Relaxed structures: amorphous Ge5Te50Se45

A learned potential made each cell by melting and quenching, and DFT then relaxed it at 0 K.

A cell of the glass, with its volume free (5 Ge, 45 Se and 50 Te atoms), relaxed in r2SCAN+rVV10:
100
Lattice="15.013 0 0 0 15.013 0 0 0 15.013" pbc="T T T"
Se 7.112 3.777 0.129
Te 2.478 3.415 0.48
Se 5.984 7.962 0.456
Te 0.312 11.777 0.64
Te 4.698 5.721 0.684
Se 11.859 2.005 0.961
Te 14.462 2.492 1.016
Te 10.571 10.686 0.957
Te 8.682 0.504 1.284
Te 9.52 5.577 1.403
Se 0.248 0.095 1.498
Se 2.507 7.037 1.51
Te 5.939 13.507 1.615
Te 3.969 1.676 2.132
Se 11.616 7.017 2.085
Se 3.747 12.106 2.231
Te 13.751 10.446 2.392
Te 12.301 14.207 2.36
Se 9.727 14.01 3.061
Te 11.067 2.857 3.306
Se 6.831 7.609 3.512
Te 13.144 5.425 3.56
Te 0.111 7.3 3.748
Te 2.769 3.778 3.935
Te 6.963 1.487 4.018
Se 7.723 11.428 4.04
Se 13.046 12.364 3.986
Se 6.917 4.025 4.096
Se 3.028 13.27 4.101
Te 10.571 9.082 4.273
Te 13.101 1.39 4.553
Te 5.899 9.727 4.615
Te 8.872 7.017 4.985
Te 1.21 10.25 5.549
Se 9.424 10.975 5.634
Se 1.59 2.295 5.682
Te 4.996 4.454 5.727
Se 14.227 8.759 5.74
Se 8.772 0.758 5.802
Se 4.09 12.399 6.047
Te 14.336 3.494 6.104
Se 6.069 13.684 6.172
Te 10.881 4.368 6.325
Te 3.326 8.541 6.554
Te 2.063 6.175 6.972
Se 14.335 13.915 6.992
Te 11.967 14.898 7.04
Te 5.004 0.81 7.267
Te 10.93 6.977 7.859
Te 8.032 1.893 7.991
Se 6.837 5.105 8.103
Se 5.714 7.28 8.216
Te 7.466 9.089 8.197
Te 13.545 6.356 8.41
Te 0.999 0.091 8.517
Se 10.313 3.185 8.483
Te 13.065 10.724 8.459
Se 10.977 9.512 9.016
Se 3.831 2.832 9.101
Se 1.747 10.915 9.133
Te 7.701 12.747 9.063
Se 11.109 13.666 9.319
Se 5.186 12.36 9.495
Te 0.005 9.108 9.656
Te 0.912 3.619 9.783
Te 1.987 6.189 9.828
Te 4.525 14.817 9.85
Ge 5.579 4.082 9.991
Te 13.221 4.192 10.225
Te 10.742 0.782 10.669
Se 8.02 9.038 10.698
Te 0.15 13.98 10.902
Se 2.001 12.141 11.115
Se 6.871 2.527 11.284
Te 8.498 11.551 11.416
Se 4.989 5.846 11.477
Se 12.319 7.32 11.601
Se 7.268 6.231 11.998
Te 12.952 1.269 12.161
Te 8.696 14.546 12.455
Se 10.041 3.749 12.576
Ge 7.709 4.087 12.913
Se 1.263 5.945 12.954
Se 3.493 2.58 13.298
Ge 13.993 6.743 13.273
Se 10.676 7.591 13.263
Se 5.19 8.625 13.344
Se 3.074 9.627 13.644
Se 11.99 10.68 13.797
Te 3.082 13.558 13.816
Se 13.421 12.493 13.902
Te 0.704 14.918 13.864
Te 6.624 12.469 14.011
Ge 10.783 5.351 14.142
Se 13.096 4.865 14.4
Ge 1.742 7.812 14.449
Se 10.184 14.336 14.446
Te 4.859 0.678 14.456
Se 14.541 8.704 14.521
Te 8.142 10.257 14.806

A cell of the glass, with its volume free (5 Ge, 45 Se and 50 Te atoms), relaxed in r2SCAN+rVV10:
100
Lattice="14.9066 0 0 0 14.9066 0 0 0 14.9066" pbc="T T T"
Te 10.452 9.965 0.008
Te 5.05 2.848 0.25
Ge 2.927 11.736 0.485
Te 9.877 1.144 0.766
Se 2.589 14.061 0.848
Te 14.11 3.512 1.012
Te 0.078 14.132 0.972
Te 6.405 10.289 1.134
Te 7.003 6.418 1.385
Se 14.147 7.204 1.37
Se 1.563 6.913 1.638
Se 1.644 3.24 1.761
Te 8.16 12.459 1.825
Se 10.704 7.315 1.969
Se 13.782 9.52 1.984
Se 11.91 0.339 2.226
Te 6.503 14.543 2.369
Se 2.881 10.483 2.529
Se 6.787 4.224 2.684
Te 8.396 8.19 3.039
Se 1.87 5.174 3.158
Te 12.874 4.042 3.397
Ge 12.091 8.648 3.413
Te 11.187 12.681 3.397
Te 14.546 12.747 3.528
Te 4.758 7.41 3.943
Se 2.156 12.237 3.914
Te 9.178 4.531 4.136
Se 10.667 10.203 4.498
Te 12.085 1.598 4.554
Se 6.174 9.249 5.017
Se 1.073 1.673 5.083
Se 13.24 7.378 5.135
Te 6.397 13.566 5.219
Te 3.839 1.803 5.376
Se 0.047 8.913 5.536
Se 6.765 1.669 5.742
Te 2.641 7.276 5.692
Te 9.853 13.789 5.661
Se 3.952 14.096 5.701
Se 11.054 5.322 5.921
Te 7.149 4.181 6.048
Te 13.452 11.037 6.296
Te 0.553 14.352 6.267
Te 3.116 4.592 6.555
Te 7.598 7.775 6.801
Se 12.263 2.981 7.176
Te 14.748 3.794 7.159
Te 3.58 11.322 7.484
Te 11.207 12.446 7.684
Se 11.415 8.579 7.883
Te 9.237 9.862 7.932
Se 0.452 11.636 7.851
Te 6.33 11.971 8.032
Te 9.969 6.095 8.148
Se 8.5 3.811 8.202
Te 12.411 0.616 8.544
Te 4.797 5.488 8.596
Te 0.883 7.273 8.793
Te 9.502 0.674 8.871
Se 13.868 5.587 8.905
Te 2.118 14.528 8.878
Te 3.586 9.102 9.097
Se 6.21 0.326 9.229
Se 2.371 1.982 9.732
Te 2.707 5.943 10.438
Se 12.391 10.569 10.387
Se 0.147 13.593 10.478
Se 6.279 11.42 10.55
Te 9.668 13.418 10.627
Te 13.719 2.424 10.657
Se 6.06 2.202 10.751
Se 12.352 8.174 10.942
Te 6.176 7.192 11.017
Se 2.517 10.469 11.036
Te 8.991 7.559 11.121
Ge 6.156 13.723 11.116
Ge 3.922 1.529 11.568
Te 10.967 2.797 11.928
Se 4.003 14.106 12.071
Te 14.893 0.448 12.242
Se 8.069 14.351 12.395
Te 13.035 11.752 12.49
Se 14.766 3.929 12.713
Te 5.87 5.065 12.946
Te 12.439 5.126 12.871
Se 0.854 7.188 12.871
Ge 2.253 9.141 12.969
Se 8.699 3.767 13.104
Te 13.399 8.171 13.276
Se 11.072 0.661 13.522
Se 2.976 2.538 13.499
Te 9.449 6.153 13.502
Se 10.857 12.26 13.724
Te 8.004 9.424 13.789
Se 3.624 5.991 13.983
Se 1.095 10.887 14.119
Se 4.167 8.295 14.194
Se 4.975 11.499 14.191
Se 6.64 0.956 14.715

A cell of the glass, with its volume free (5 Ge, 45 Se and 50 Te atoms), relaxed in r2SCAN+rVV10:
100
Lattice="14.9073 0 0 0 14.9073 0 0 0 14.9073" pbc="T T T"
Te 11.665 11.342 0.042
Te 5.765 6.897 0.131
Se 8.438 7.051 0.126
Se 10.465 1.883 0.253
Se 13.634 5.355 0.427
Se 2.713 2.419 0.69
Se 6.053 4.415 0.763
Se 11.026 13.776 1.091
Te 1.724 8.714 1.222
Ge 3.729 4.479 1.335
Te 12.174 7.237 1.358
Ge 5.275 13.725 1.388
Se 7.478 12.882 1.679
Te 13.944 2.128 1.785
Se 0.326 10.914 1.843
Ge 1.902 12.702 1.905
Se 4.104 11.788 2.137
Te 13.888 14.342 2.597
Se 4.652 0.691 2.732
Te 11.125 1.895 2.827
Se 8.227 9.092 3.255
Se 10.648 12.942 3.266
Ge 8.488 13.86 3.63
Se 8.454 1.319 3.723
Se 8.671 4.913 3.748
Te 5.469 6.869 3.774
Te 10.667 9.386 3.792
Se 1.236 14.039 3.791
Te 3.481 4.874 3.88
Te 11.288 5.072 3.933
Te 14.502 5.359 4.155
Te 0.732 2.785 4.377
Te 6.709 10.813 4.712
Se 5.638 14.729 4.668
Se 4.247 8.841 4.754
Se 11.205 7.376 5.281
Te 4.002 12.792 5.363
Se 12.249 1.025 5.602
Se 8.314 12.604 5.714
Se 13.011 11.928 5.831
Te 14.44 9.833 5.982
Te 8.256 5.938 6.086
Se 1.901 7.372 6.106
Te 9.496 0.886 6.627
Se 3.42 1.819 6.567
Te 5.976 4.476 6.629
Se 14.766 6.057 6.581
Se 12.831 2.962 6.756
Se 1.756 3.48 6.835
Se 1.555 11.052 6.961
Te 6.236 9.452 7.106
Se 0.2 14.85 7.593
Se 11.56 11.801 7.682
Se 7.069 0.67 7.769
Se 4.003 13.25 7.86
Te 10.493 4.912 8.017
Ge 2.54 0.225 8.111
Te 3.128 7.613 8.305
Te 10.254 8.98 8.333
Se 8.187 10.516 8.47
Te 14.334 2.125 8.835
Te 6.858 2.985 8.775
Te 11.045 14.748 8.846
Te 1.861 9.961 9.271
Te 9.041 6.734 9.522
Te 13.51 7.464 9.736
Te 13.25 11.804 9.891
Se 4.1 4.076 9.965
Te 12.629 4.78 10.008
Se 3.063 0.685 10.344
Se 12.059 1.784 10.31
Te 1.877 5.288 10.358
Te 8.795 13.972 10.394
Se 11.079 10.965 11.053
Te 1.656 12.919 11.13
Te 5.407 8.491 11.281
Te 0.554 0.562 11.632
Se 4.656 11.102 11.594
Te 8.235 9.618 11.715
Te 7.999 1.964 11.839
Te 5.343 5.462 11.909
Se 7.731 4.625 12.051
Te 2.601 8.162 12.123
Te 14.217 7.796 12.349
Se 14.818 11.349 12.251
Te 0.888 3.716 12.542
Te 6.85 12.112 12.515
Te 10.228 12.838 12.646
Se 13.231 14.744 12.983
Se 3.134 2.696 13.312
Se 12.191 4.679 13.538
Te 11.825 8.539 13.734
Te 5.102 14.403 13.748
Te 3.131 10.053 14.105
Te 7.662 0.781 14.278
Te 14.254 12.929 14.443
Se 10.182 4.146 14.539
Te 8.163 9.506 14.511
Se 1.905 13.968 14.825
Se 2.93 6.237 14.9

A cell of the glass, with its volume free (5 Ge, 45 Se and 50 Te atoms), relaxed in r2SCAN+rVV10:
100
Lattice="15.0195 0 0 0 15.0195 0 0 0 15.0195" pbc="T T T"
Se 14.323 11.983 0.002
Se 0.236 5.721 0.104
Se 6.903 1.92 0.189
Se 3.57 12.513 0.641
Te 11.57 3.033 0.942
Te 2.216 10.482 1.496
Te 4.362 4.447 1.605
Se 9.634 12.512 1.6
Te 11.598 14.088 1.712
Te 13.017 7.812 1.78
Te 11.29 10.377 1.932
Te 7.391 5.79 1.998
Te 9.199 8.32 2.026
Te 8.24 0.932 2.189
Te 1.582 4.794 2.228
Se 4.613 0.629 2.421
Te 4.674 7.076 2.392
Te 2.091 1.15 2.642
Se 13.438 2.517 2.612
Se 9.635 3.006 2.653
Te 4.963 13.134 2.712
Se 1.95 7.166 2.993
Se 5.627 9.908 3.255
Se 0.373 13.165 3.26
Te 11.44 6.116 3.463
Te 13.693 4.664 4.06
Te 8.271 9.697 4.293
Te 6.057 3.271 4.403
Se 0.201 9.354 4.568
Te 14.001 11.602 4.668
Te 6.982 5.792 4.873
Te 1.377 14.977 4.983
Te 9.025 0.574 5.519
Te 11.991 0.58 5.523
Ge 4.796 9.904 5.47
Se 10.633 10.189 5.642
Se 9.351 13.068 5.665
Se 6.196 14.937 5.747
Te 2.363 4.626 5.767
Se 3.14 11.601 5.795
Se 10.14 4.048 6.09
Se 3.524 8.018 6.176
Ge 1.838 9.667 6.325
Te 12.597 2.936 6.741
Se 0.391 5.742 6.88
Se 6.661 10.097 6.929
Te 5.651 2.576 7.087
Se 12.468 7.248 7.103
Te 2.529 2.216 7.248
Ge 10.706 8.815 7.524
Te 0.087 12.75 7.53
Ge 10.625 5.787 7.583
Se 8.818 7.327 7.643
Se 14.959 1.99 7.925
Se 5.279 5.067 7.918
Te 6.168 13.734 8.019
Te 8.855 12.73 8.134
Te 12.422 12.918 8.139
Se 0.65 9.496 8.39
Te 1.238 7.071 8.94
Te 5.196 10.777 8.973
Se 3.42 14.752 9.126
Te 7.341 4.653 9.417
Te 10.781 1.173 9.515
Se 11.736 5.292 9.612
Te 0.987 14.623 9.69
Se 10.564 9.665 9.769
Te 5.998 8.341 10.137
Te 12.637 11.047 10.208
Se 12.926 0.428 10.645
Te 6.149 2.359 10.574
Te 14.311 2.635 10.792
Se 3.918 3.368 11.072
Te 10.189 3.873 11.087
Se 9.192 15.006 11.218
Te 3.732 7.41 11.253
Se 0.993 5.027 11.618
Se 3.948 11.699 11.716
Te 5.13 13.909 11.952
Te 9.386 6.562 12.138
Se 14.361 8.789 12.216
Se 1.117 14.064 12.263
Te 8.435 11.691 12.375
Te 13.594 6.446 12.698
Se 1.761 11.886 12.754
Se 10.095 0.633 13.27
Se 13.697 2.635 13.422
Se 4.14 3.87 13.415
Se 7.021 13.399 13.627
Ge 0.644 3.897 13.666
Te 7.225 5.875 13.72
Te 8.862 2.834 13.858
Te 4.547 7.597 14.041
Se 8.077 9.835 14.124
Se 2.451 2.427 14.222
Te 11.248 7.053 14.43
Se 2.32 9.159 14.386
Se 5.774 9.87 14.444
Te 12.863 9.905 14.377
Se 12.84 13.765 14.537

A cell of the glass, with its volume free (5 Ge, 45 Se and 50 Te atoms), relaxed in r2SCAN+rVV10:
100
Lattice="14.9898 0 0 0 14.9898 0 0 0 14.9898" pbc="T T T"
Se 11.856 0.059 0.039
Te 4.824 5.414 0.047
Te 4.005 0.074 0.125
Te 14.528 2.087 0.146
Te 6.488 11.534 0.15
Te 11.268 5.909 0.339
Te 10.792 10.254 0.423
Se 7.335 5.548 0.618
Se 1.365 12.834 0.598
Te 8.428 0.907 0.954
Te 14.114 11.726 1.238
Te 2.306 8.891 1.492
Te 13.531 4.049 1.847
Te 1.135 5.179 1.948
Te 6.514 7.85 1.941
Te 13.159 7.884 1.991
Te 0.538 0.539 2.228
Te 8.38 11.542 2.245
Se 3.006 1.142 2.345
Te 12.204 14.072 2.357
Te 10.222 3.489 2.624
Te 10.926 8.957 3.159
Te 9.89 0.725 3.35
Se 5.4 3.567 3.372
Se 6.196 12.089 3.548
Se 2.98 10.033 3.686
Se 14.592 11.109 3.713
Se 8.04 6.89 3.816
Te 5.475 9.678 4.186
Te 6.368 1.364 4.255
Te 14.617 7.128 4.391
Se 11.549 4.501 4.56
Ge 6.565 5.207 4.748
Se 1.557 2.921 5.004
Te 0.153 13.244 5.001
Se 9.705 11.708 5.318
Se 12.641 1.512 5.353
Se 4.542 6.29 5.528
Se 3.482 13.541 6.045
Te 7.92 13.471 5.955
Te 12.628 14.041 6.011
Te 9.859 5.733 6.131
Te 8.612 9.502 6.214
Se 7.981 4.021 6.277
Te 12.898 7.71 6.387
Te 4.906 0.662 6.512
Te 1.616 4.954 6.507
Se 1.202 1.239 6.72
Te 0.978 10.203 6.955
Te 4.52 11.38 7.046
Ge 14.038 2.198 7.198
Se 9.488 0.068 7.309
Se 13.443 10.092 7.343
Se 14.203 4.576 7.398
Te 5.056 7.747 7.683
Se 1.78 7.984 7.847
Se 7.497 7.299 8.041
Te 0.918 13.643 8.59
Te 6.944 1.802 8.859
Te 8.747 9.886 8.973
Se 10.606 11.661 9.001
Se 12.878 1.604 9.169
Ge 9.419 13.682 9.275
Te 4.661 4.856 9.544
Se 13.625 12.948 9.462
Se 7.127 13.252 9.719
Te 4.366 11.777 9.789
Se 8.809 3.166 9.962
Te 10.579 7.153 9.96
Se 4.879 2.356 10.227
Te 2.338 8.388 10.447
Se 2.027 10.92 10.461
Se 2.484 5.28 10.582
Te 14.308 6.777 10.566
Te 14.615 2.689 10.718
Se 2.179 14.446 10.708
Se 12.209 5.328 10.795
Te 13.835 10.843 10.969
Se 10.673 14.656 11.018
Se 6.386 6.1 11.354
Ge 9.417 1.571 11.626
Se 10.954 8.755 11.909
Te 0.286 0.442 12.107
Ge 6.873 13.658 12.076
Se 4.634 13.541 12.616
Se 7.388 0.942 12.754
Se 11.045 2.707 12.877
Te 4.899 7.336 12.85
Te 13.904 8.069 13.008
Se 7.833 11.618 12.982
Se 13.27 12.21 13.067
Se 10.931 11.847 13.16
Se 5.243 3.385 13.489
Se 3.324 2.032 13.608
Te 9.266 4.494 13.674
Se 1.403 7.702 13.761
Te 9.601 7.952 14.066
Te 1.583 5.149 14.198
Te 2.655 10.824 14.527
Se 9.77 14.046 14.654

A cell of the glass, with its volume free (5 Ge, 45 Se and 50 Te atoms), relaxed in r2SCAN+rVV10:
100
Lattice="14.9378 0 0 0 14.9378 0 0 0 14.9378" pbc="T T T"
Se 10.374 10.35 0.04
Te 14.074 13.308 0.143
Te 6.977 13.655 0.419
Ge 2.515 6.935 0.788
Se 13.063 8.017 0.827
Se 3.422 3.434 0.881
Te 13.403 2.408 1.012
Se 1.874 9.185 1.093
Te 11.122 3.975 1.332
Se 5.669 11.648 1.25
Se 4.778 6.508 1.398
Te 10.939 13.529 1.572
Te 12.375 10.395 1.687
Se 8.275 7.156 1.867
Se 7.339 3.751 1.989
Se 0.931 5.799 2.163
Ge 0.079 8.002 2.16
Se 1.148 14.708 2.394
Te 9.359 2.187 2.546
Te 8.504 9.611 2.71
Te 4.79 0.143 2.785
Se 11.945 0.575 2.831
Se 4.662 12.444 3.361
Te 8.88 13.304 3.399
Te 1.056 12.29 3.529
Ge 4.679 7.114 3.716
Se 2.527 0.913 3.941
Se 12.782 5.397 3.982
Se 4.096 9.395 4.026
Te 10.881 9.527 4.091
Ge 6.764 4.346 4.223
Se 14.53 8.933 4.305
Se 13.62 12.35 4.251
Se 6.352 0.965 4.44
Se 4.467 3.71 4.506
Se 6.912 6.726 4.537
Se 3.43 5.736 5.177
Te 13.831 0.144 5.277
Se 10.927 4.921 5.295
Se 10.407 12.94 5.426
Te 14.333 6.723 5.578
Te 2.976 13.092 5.913
Se 14.136 2.658 6.01
Se 8.141 3.49 6.027
Te 10.845 0.437 6.282
Se 9.801 8.42 6.609
Te 3.972 9.147 6.645
Se 6.996 12.626 6.69
Se 13.134 10.465 6.94
Se 2.094 10.882 6.91
Te 7.399 9.371 6.968
Te 12.069 3.526 7.267
Se 14.604 14.069 7.613
Se 6.549 3.981 7.725
Se 6.542 7.037 7.711
Se 5.036 13.482 7.702
Te 5.755 1.468 7.826
Te 2.059 4.155 8.035
Se 9.012 0.478 8.193
Te 12.62 12.669 8.199
Te 0.933 7.951 8.513
Te 11.672 9.029 8.489
Te 8.69 12.952 8.646
Te 9.714 5.185 8.978
Se 2.606 0.559 9.174
Se 14.93 4.779 9.365
Te 3.344 7.869 9.87
Te 3.855 4.978 9.966
Te 7.416 10.142 10.036
Te 13.964 2.445 10.132
Te 4.484 11.851 10.3
Te 4.626 1.706 10.384
Te 6.687 7.397 10.39
Se 9.66 3.083 10.516
Te 14.153 9.003 10.475
Te 2.046 13.357 10.538
Te 10.432 7.014 10.927
Te 13.113 13.94 11.27
Te 13.086 6.59 11.55
Se 7.089 13.901 11.573
Te 10.738 12.627 11.744
Te 12.471 3.393 12.302
Se 2.418 2.664 12.397
Se 8.939 4.141 12.496
Te 1.267 10.797 12.553
Te 8.964 0.383 12.67
Te 11.596 10.164 12.696
Te 4.136 10.641 12.83
Te 7.401 10.74 12.898
Te 6.994 2.501 13.045
Se 5.65 5.042 12.957
Te 5.264 14.601 13.321
Se 2.258 6.449 13.436
Te 6.699 8.045 13.492
Se 13.29 0.322 13.581
Ge 3.508 4.42 13.634
Se 14.132 4.143 14.132
Se 8.841 7.101 14.471
Te 1.759 12.761 14.471
Te 2.309 1.348 14.673
